Relaxed surfaces of PtAl (P213)

Miller indices refer to the conventional cell with roughly a = 4.9 Å. A slab's termination, or an adsorbate's site, needn't be the most stable one. Unless it was free, the lattice is the bulk crystal's, which may come from another functional.

A (201) slab (20 Al and 20 Pt atoms), relaxed in r2SCAN:
40
Lattice="4.8788 0 0 0 10.9092 0 0 0 23.6276" pbc="T T F"
Al 2.963 8.168 7.186
Pt 1.959 2.629 7.252
Al 4.427 3.492 7.436
Al 1.925 5.158 7.418
Pt 2.912 10.683 7.444
Al 0.465 0.554 7.629
Pt 0.513 8.898 7.592
Pt 4.401 6.048 7.773
Al 2.916 1.553 9.269
Pt 1.972 6.979 9.299
Al 1.971 9.619 9.54
Pt 2.913 4.155 9.618
Pt 0.434 2.382 9.734
Al 4.42 7.84 9.692
Al 0.447 4.964 9.98
Pt 4.429 10.441 10.011
Pt 1.981 0.474 11.434
Al 2.893 5.935 11.485
Al 1.966 3.06 11.741
Pt 2.879 8.522 11.739
Al 4.405 1.304 11.886
Pt 0.44 6.751 11.889
Al 0.454 9.338 12.142
Pt 4.421 3.89 12.194
Pt 1.989 4.832 13.617
Al 2.887 10.309 13.648
Pt 2.873 1.981 13.894
Al 1.981 7.433 13.936
Pt 0.473 0.209 14.009
Al 4.411 5.654 14.087
Pt 4.412 8.294 14.329
Al 0.477 2.81 14.359
Pt 1.962 9.225 15.855
Al 2.905 3.81 15.999
Pt 2.952 6.375 16.036
Al 1.987 0.872 16.191
Pt 0.473 4.59 16.184
Al 4.364 10.115 16.21
Pt 4.399 1.734 16.375
Al 0.523 7.105 16.442

A (201) slab (42 Al and 42 Pt atoms), relaxed in r2SCAN:
84
Lattice="4.8788 0 0 0 21.8185 0 0 0 27.4522" pbc="T T F"
Al 1.961 1.041 7.379
Pt 4.433 1.667 7.77
Pt 1.953 2.807 9.086
Al 2.954 8.236 9.113
Al 2.953 18.976 9.098
Pt 1.97 13.523 9.219
Pt 2.934 21.478 9.22
Al 4.413 3.646 9.255
Al 1.939 5.322 9.289
Pt 2.91 10.725 9.4
Al 4.436 14.364 9.401
Al 1.938 16.03 9.363
Pt 0.511 8.949 9.526
Pt 0.498 19.72 9.498
Al 0.452 11.492 9.593
Al 0.503 0.463 9.658
Pt 4.406 6.156 9.655
Pt 4.409 16.908 9.702
Al 2.908 1.561 11.093
Pt 1.967 7.022 11.234
Pt 1.968 17.85 11.229
Al 2.907 12.47 11.263
Al 1.969 20.481 11.423
Pt 0.441 2.381 11.528
Pt 2.919 4.167 11.451
Al 1.962 9.657 11.496
Al 4.419 7.886 11.625
Pt 2.915 15.046 11.592
Al 4.415 18.712 11.612
Pt 0.438 13.284 11.721
Al 0.456 4.978 11.824
Al 0.448 15.849 11.94
Pt 4.396 21.333 11.859
Pt 4.423 10.469 11.986
Pt 1.979 0.468 13.279
Al 2.906 5.938 13.362
Pt 1.981 11.387 13.443
Al 2.89 16.837 13.434
Al 1.963 3.054 13.568
Pt 2.876 19.432 13.633
Al 4.41 1.308 13.718
Pt 2.89 8.528 13.672
Al 1.971 13.965 13.734
Pt 0.45 6.745 13.78
Pt 0.437 17.66 13.819
Al 4.403 12.219 13.884
Pt 4.421 3.886 14.009
Al 0.451 20.254 14.019
Al 0.466 9.335 14.09
Pt 4.418 14.805 14.173
Pt 1.983 4.804 15.467
Al 2.888 21.242 15.513
Al 2.896 10.295 15.628
Pt 1.957 15.758 15.593
Pt 2.877 1.989 15.731
Al 1.979 7.387 15.827
Al 1.976 18.379 15.841
Pt 0.476 0.227 15.86
Pt 2.88 12.892 15.924
Al 4.401 5.616 15.956
Pt 0.479 11.106 16.002
Al 4.408 16.61 16.029
Al 0.468 2.803 16.189
Pt 4.407 8.251 16.219
Pt 4.408 19.241 16.223
Al 0.469 13.712 16.359
Pt 1.97 20.183 17.75
Pt 1.967 9.116 17.797
Al 2.942 14.81 17.794
Al 2.891 3.781 17.859
Pt 2.95 6.324 17.927
Pt 2.938 17.372 17.954
Al 1.996 0.909 18.051
Pt 0.47 4.548 18.052
Al 4.377 21.061 18.089
Pt 4.409 1.75 18.233
Al 4.379 9.951 18.164
Al 1.973 11.627 18.197
Pt 0.494 15.613 18.232
Al 0.514 7.037 18.339
Pt 4.393 12.466 18.366
Al 0.514 18.115 18.354
Pt 1.993 13.606 19.682
Al 4.4 14.232 20.073

A (201) slab with Pt2 beyond the crystal's formula (40 Al and 42 Pt atoms), relaxed in r2SCAN:
82
Lattice="9.7575 0 0 0 10.9092 0 0 0 26.6352" pbc="T T F"
Pt 4.228 1.818 7.519
Pt 1.9 2.596 8.706
Pt 6.921 2.666 8.692
Al 7.839 8.149 8.675
Al 2.958 8.177 8.712
Al 9.312 3.509 8.947
Al 1.92 5.151 8.927
Al 6.845 5.2 8.914
Pt 2.868 10.677 8.904
Pt 7.814 10.652 8.946
Al 4.523 3.605 9.005
Pt 0.499 8.883 9.101
Pt 5.406 8.867 9.102
Al 0.448 0.542 9.158
Al 5.411 0.516 9.155
Pt 4.411 6.078 9.285
Pt 9.288 6.063 9.282
Al 7.778 1.556 10.748
Al 2.888 1.557 10.77
Pt 1.972 6.967 10.811
Pt 6.861 6.971 10.828
Al 1.971 9.616 11.04
Al 6.854 9.614 11.049
Pt 2.921 4.147 11.106
Pt 7.786 4.149 11.115
Pt 0.432 2.379 11.223
Pt 5.31 2.375 11.217
Al 4.424 7.848 11.209
Al 9.309 7.844 11.208
Al 0.449 4.956 11.482
Al 5.332 4.967 11.505
Pt 4.423 10.46 11.483
Pt 9.31 10.453 11.523
Pt 1.977 0.477 12.944
Pt 6.855 0.475 12.937
Al 2.896 5.927 12.995
Al 7.78 5.929 12.992
Al 1.964 3.058 13.245
Al 6.835 3.053 13.244
Pt 2.886 8.522 13.233
Pt 7.763 8.524 13.241
Al 4.396 1.308 13.392
Al 9.283 1.31 13.39
Pt 0.446 6.744 13.398
Pt 5.325 6.754 13.398
Al 0.462 9.339 13.647
Al 5.335 9.349 13.635
Pt 4.409 3.886 13.699
Pt 9.3 3.889 13.69
Pt 6.867 4.818 15.114
Al 2.896 10.305 15.135
Pt 1.99 4.816 15.151
Al 7.765 10.318 15.15
Pt 2.867 1.987 15.426
Pt 7.755 1.986 15.404
Al 1.985 7.426 15.424
Al 6.869 7.427 15.429
Pt 0.484 0.217 15.532
Pt 5.346 0.214 15.514
Al 4.418 5.661 15.588
Al 9.288 5.655 15.594
Pt 4.42 8.301 15.81
Pt 9.292 8.307 15.82
Al 0.448 2.811 15.864
Al 5.34 2.805 15.886
Pt 1.968 9.193 17.351
Pt 6.852 9.212 17.354
Al 2.968 3.846 17.485
Al 7.767 3.822 17.474
Pt 2.964 6.404 17.533
Pt 7.818 6.391 17.535
Al 2.086 0.757 17.638
Al 6.873 0.856 17.681
Pt 0.428 4.598 17.728
Pt 5.373 4.617 17.691
Al 4.407 10.074 17.72
Al 9.24 10.121 17.706
Pt 4.482 1.698 17.941
Pt 9.218 1.767 17.927
Al 0.518 7.096 17.927
Al 5.399 7.123 17.954
Pt 1.783 2.546 19.121

A (201) slab with Pt2 beyond the crystal's formula (44 Al and 46 Pt atoms), relaxed in r2SCAN:
90
Lattice="4.8788 0 0 0 21.8185 0 0 0 25.8095" pbc="T T F"
Al 2.982 8.074 7.217
Al 2.848 19.182 7.181
Pt 1.957 2.64 7.32
Al 4.419 3.489 7.504
Al 1.949 5.142 7.485
Pt 2.863 21.67 7.492
Pt 0.544 8.815 7.65
Pt 2.966 10.56 7.556
Pt 0.433 19.91 7.583
Al 0.402 0.635 7.69
Pt 4.427 6.021 7.828
Al 0.565 11.355 7.865
Pt 4.251 17.247 7.94
Al 2.901 12.519 9.154
Pt 1.925 17.923 9.256
Al 2.892 1.59 9.36
Pt 1.993 6.937 9.373
Pt 2.929 15.076 9.406
Al 1.975 9.56 9.623
Pt 0.467 13.245 9.607
Al 1.928 20.576 9.567
Pt 2.923 4.165 9.718
Al 0.497 15.798 9.683
Al 4.437 18.829 9.724
Pt 0.418 2.404 9.827
Al 4.439 7.802 9.753
Al 0.456 4.96 10.066
Pt 4.428 10.417 10.076
Pt 4.4 21.39 10.07
Al 2.908 16.824 11.33
Pt 1.953 0.5 11.52
Pt 1.989 11.384 11.45
Al 2.902 5.918 11.597
Al 2.01 13.981 11.575
Pt 2.882 19.431 11.706
Al 1.978 3.078 11.848
Pt 2.899 8.491 11.78
Al 4.432 12.249 11.825
Pt 0.463 17.633 11.794
Al 4.388 1.325 11.969
Pt 0.453 6.737 11.955
Pt 4.454 14.815 12.026
Al 0.476 9.326 12.196
Al 0.454 20.25 12.172
Pt 4.445 3.908 12.311
Pt 2.005 15.729 13.499
Al 2.915 10.31 13.613
Al 2.894 21.205 13.637
Pt 2.015 4.822 13.783
Al 1.948 18.311 13.841
Pt 2.892 12.899 13.855
Pt 2.902 2.004 14.015
Al 1.992 7.388 13.984
Pt 0.459 11.146 14.03
Al 4.417 16.558 13.962
Pt 0.442 0.206 14.104
Al 4.449 5.656 14.235
Al 0.462 13.719 14.212
Pt 4.392 19.136 14.29
Pt 4.428 8.253 14.359
Al 0.469 2.813 14.48
Pt 1.988 9.219 15.733
Al 2.895 14.677 15.743
Pt 1.961 20.065 15.74
Pt 2.858 17.232 15.983
Al 1.998 0.807 16.086
Al 2.937 3.839 16.127
Al 2 11.835 16.056
Pt 0.483 15.472 16.091
Pt 2.907 6.392 16.203
Al 4.414 10.076 16.186
Al 4.368 20.879 16.242
Pt 0.489 4.561 16.403
Pt 4.433 12.699 16.437
Al 0.453 18.046 16.449
Pt 4.364 1.713 16.553
Al 0.461 7.117 16.655
Pt 1.811 2.39 17.869
Al 3.004 8.281 17.944
Pt 1.988 13.616 17.982
Al 2.842 19.001 18.119
Pt 2.984 10.821 18.16
Pt 2.872 21.545 18.226
Pt 0.526 9.076 18.254
Al 4.388 14.494 18.324
Al 1.98 16.147 18.306
Pt 0.423 19.785 18.317
Pt 4.397 16.996 18.489
Al 0.409 0.454 18.629
Al 0.543 11.563 18.592

A (201) slab with Al2 beyond the crystal's formula (42 Al and 40 Pt atoms), relaxed in r2SCAN:
82
Lattice="4.8788 0 0 0 21.8185 0 0 0 27.4522" pbc="T T F"
Al 3.653 1.575 7.873
Pt 1.851 2.703 9.041
Al 2.88 8.231 9.113
Al 2.965 18.987 9.067
Pt 1.92 13.533 9.215
Al 4.355 3.694 9.328
Al 1.874 5.267 9.295
Pt 3.026 21.504 9.268
Pt 2.848 10.724 9.401
Al 4.387 14.376 9.387
Al 1.899 16.042 9.355
Pt 0.441 8.955 9.524
Pt 0.555 19.733 9.491
Al 0.582 0.452 9.597
Al 0.394 11.5 9.593
Pt 4.35 6.166 9.66
Pt 4.375 16.923 9.7
Al 2.866 1.56 11.097
Pt 1.896 7.024 11.231
Pt 1.938 17.841 11.23
Al 2.853 12.473 11.256
Pt 0.376 2.374 11.529
Pt 2.84 4.161 11.467
Al 1.894 9.659 11.49
Al 1.948 20.473 11.454
Al 4.353 7.89 11.625
Pt 2.877 15.045 11.581
Al 4.387 18.725 11.598
Pt 0.384 13.285 11.714
Al 0.387 4.981 11.838
Al 0.411 15.849 11.933
Pt 4.389 21.337 11.876
Pt 4.36 10.47 11.987
Pt 1.934 0.475 13.288
Al 2.835 5.937 13.363
Pt 1.921 11.39 13.434
Al 2.863 16.84 13.425
Al 1.897 3.046 13.575
Pt 2.85 19.428 13.647
Al 4.362 1.307 13.729
Pt 2.816 8.525 13.665
Al 1.923 13.966 13.723
Pt 0.377 6.748 13.788
Pt 0.41 17.663 13.805
Al 4.337 12.227 13.877
Pt 4.361 3.883 14.018
Al 0.424 20.251 14.027
Al 0.396 9.336 14.089
Pt 4.374 14.798 14.165
Pt 1.92 4.803 15.465
Al 2.85 21.242 15.519
Al 2.827 10.292 15.614
Pt 1.95 15.754 15.576
Pt 2.823 1.988 15.738
Al 1.913 7.383 15.827
Pt 0.438 0.227 15.871
Pt 2.815 12.899 15.924
Al 1.948 18.366 15.854
Al 4.334 5.614 15.962
Pt 0.401 11.112 15.985
Al 4.387 16.618 15.998
Al 0.413 2.8 16.196
Pt 4.335 8.249 16.221
Pt 4.378 19.25 16.222
Al 0.427 13.713 16.355
Pt 1.911 9.107 17.792
Pt 1.935 20.168 17.753
Al 2.833 3.773 17.859
Pt 2.88 6.318 17.929
Al 3.022 14.821 17.855
Pt 2.995 17.358 17.961
Al 1.948 0.897 18.065
Pt 0.409 4.549 18.051
Al 1.915 11.579 18.124
Al 4.339 21.049 18.097
Pt 4.359 1.74 18.237
Al 4.313 10.006 18.158
Pt 0.587 15.587 18.184
Al 0.441 7.042 18.339
Pt 4.29 12.57 18.412
Al 0.526 18.105 18.385
Al 1.214 13.698 19.579

A (201) slab with Al2 beyond the crystal's formula (40 Al and 38 Pt atoms), relaxed in r2SCAN:
78
Lattice="9.7575 0 0 0 10.9092 0 0 0 23.6276" pbc="T T F"
Pt 1.97 2.59 7.232
Al 7.831 8.136 7.165
Al 2.975 8.17 7.181
Al 1.969 5.168 7.397
Al 4.305 3.518 7.53
Al 6.806 5.334 7.458
Pt 7.782 10.629 7.484
Pt 2.937 10.674 7.453
Al 0.472 0.519 7.623
Al 9.5 3.561 7.572
Pt 0.509 8.862 7.589
Pt 5.398 8.887 7.61
Pt 4.412 6.042 7.742
Al 5.372 0.519 7.755
Pt 9.276 6.049 7.772
Al 7.75 1.559 9.174
Al 2.92 1.553 9.277
Pt 1.962 6.962 9.269
Pt 6.847 7.018 9.372
Pt 7.767 4.105 9.473
Al 1.958 9.628 9.533
Pt 5.365 2.378 9.58
Al 6.835 9.618 9.579
Pt 2.871 4.156 9.663
Al 4.399 7.841 9.69
Al 9.303 7.848 9.706
Pt 0.451 2.363 9.76
Al 5.322 4.954 9.942
Al 0.429 4.97 10.016
Pt 9.296 10.46 10.008
Pt 4.412 10.456 10.052
Pt 1.988 0.48 11.47
Pt 6.831 0.481 11.451
Al 2.886 5.949 11.485
Al 7.769 5.918 11.477
Al 6.827 3.059 11.688
Pt 2.862 8.528 11.723
Al 1.975 3.028 11.783
Pt 7.757 8.525 11.758
Al 4.414 1.325 11.923
Al 9.26 1.308 11.87
Pt 0.424 6.75 11.907
Pt 5.315 6.743 11.867
Al 0.443 9.335 12.132
Pt 4.423 3.875 12.155
Pt 9.275 3.892 12.183
Al 5.335 9.345 12.161
Pt 1.976 4.821 13.597
Pt 6.849 4.813 13.596
Al 7.741 10.306 13.627
Al 2.888 10.318 13.673
Pt 7.751 2.003 13.871
Al 1.96 7.437 13.934
Al 6.86 7.421 13.928
Pt 0.438 0.207 13.964
Al 4.39 5.653 14.04
Pt 2.931 1.987 14.056
Al 9.277 5.652 14.099
Pt 5.319 0.261 14.158
Pt 4.399 8.25 14.25
Al 0.474 2.814 14.362
Al 5.31 2.811 14.432
Pt 9.284 8.317 14.361
Al 2.937 3.853 15.881
Pt 1.97 9.232 15.879
Pt 6.843 9.215 15.866
Al 7.797 3.845 15.989
Pt 2.965 6.396 16.023
Pt 7.826 6.405 16.034
Al 1.868 0.842 16.1
Al 7.062 0.787 16.056
Pt 5.352 4.651 16.129
Pt 0.497 4.604 16.182
Al 4.367 9.932 16.166
Al 9.292 10.099 16.243
Pt 9.287 1.762 16.388
Al 0.536 7.106 16.447
Al 5.392 7.137 16.464

A (201) slab with Pt2 beyond the crystal's formula (20 Al and 22 Pt atoms), relaxed in r2SCAN:
42
Lattice="4.8788 0 0 0 10.9092 0 0 0 25.8095" pbc="T T F"
Al 2.883 3.816 7.198
Pt 0.484 4.553 7.629
Pt 2.911 6.299 7.579
Al 0.508 7.089 7.914
Pt 4.284 1.912 8.008
Al 2.872 8.203 9.213
Pt 1.955 2.605 9.32
Pt 2.935 10.74 9.507
Al 1.941 5.24 9.625
Pt 0.438 8.916 9.709
Al 0.497 0.534 9.827
Al 4.462 3.516 9.776
Pt 4.396 6.084 10.113
Al 2.912 1.536 11.454
Pt 1.97 7.04 11.488
Al 2.008 9.635 11.68
Pt 2.893 4.125 11.756
Pt 0.466 2.348 11.875
Al 4.412 7.902 11.895
Al 0.475 4.96 12.207
Pt 4.463 10.461 12.171
Pt 2.023 0.448 13.638
Al 2.914 5.949 13.603
Al 1.973 3.007 13.915
Pt 2.905 8.561 13.935
Al 4.448 1.274 14.129
Pt 0.454 6.784 14.053
Pt 4.41 3.87 14.321
Al 0.473 9.373 14.356
Pt 1.956 4.825 15.696
Al 2.022 7.393 16.034
Al 2.937 10.375 15.983
Pt 2.878 1.994 16.101
Al 4.381 5.669 16.184
Pt 0.496 0.169 16.303
Pt 4.395 8.304 16.489
Al 0.433 2.706 16.596
Pt 1.844 8.998 17.801
Al 2.947 3.82 17.896
Pt 0.471 4.61 18.231
Pt 2.923 6.357 18.18
Al 0.444 7.093 18.611

A (201) slab with Pt2 beyond the crystal's formula (20 Al and 22 Pt atoms), relaxed in r2SCAN:
42
Lattice="4.8788 0 0 0 10.9092 0 0 0 26.6352" pbc="T T F"
Pt 4.246 1.753 7.469
Pt 1.979 2.673 8.697
Al 2.956 8.159 8.694
Al 1.935 5.201 8.932
Pt 2.9 10.648 8.906
Al 4.475 3.573 8.97
Pt 0.513 8.861 9.107
Al 0.513 0.517 9.174
Pt 4.4 6.077 9.292
Al 2.89 1.555 10.759
Pt 1.984 6.964 10.836
Al 1.981 9.612 11.046
Pt 2.918 4.143 11.106
Pt 0.438 2.374 11.205
Al 4.435 7.851 11.218
Al 0.455 4.957 11.495
Pt 4.432 10.467 11.496
Pt 1.982 0.477 12.95
Al 2.908 5.923 12.996
Al 1.966 3.049 13.246
Pt 2.897 8.524 13.236
Al 4.406 1.314 13.389
Pt 0.458 6.749 13.4
Al 0.469 9.35 13.639
Pt 4.421 3.887 13.685
Pt 1.993 4.806 15.139
Al 2.894 10.316 15.14
Pt 2.878 1.99 15.43
Al 1.995 7.422 15.417
Pt 0.479 0.221 15.529
Al 4.421 5.661 15.589
Pt 4.423 8.309 15.799
Al 0.45 2.808 15.876
Pt 1.961 9.195 17.344
Al 2.953 3.846 17.462
Pt 2.952 6.412 17.528
Al 2.036 0.791 17.665
Pt 0.461 4.625 17.729
Al 4.375 10.072 17.703
Pt 4.419 1.69 17.939
Al 0.516 7.114 17.941
Pt 1.806 2.611 19.167
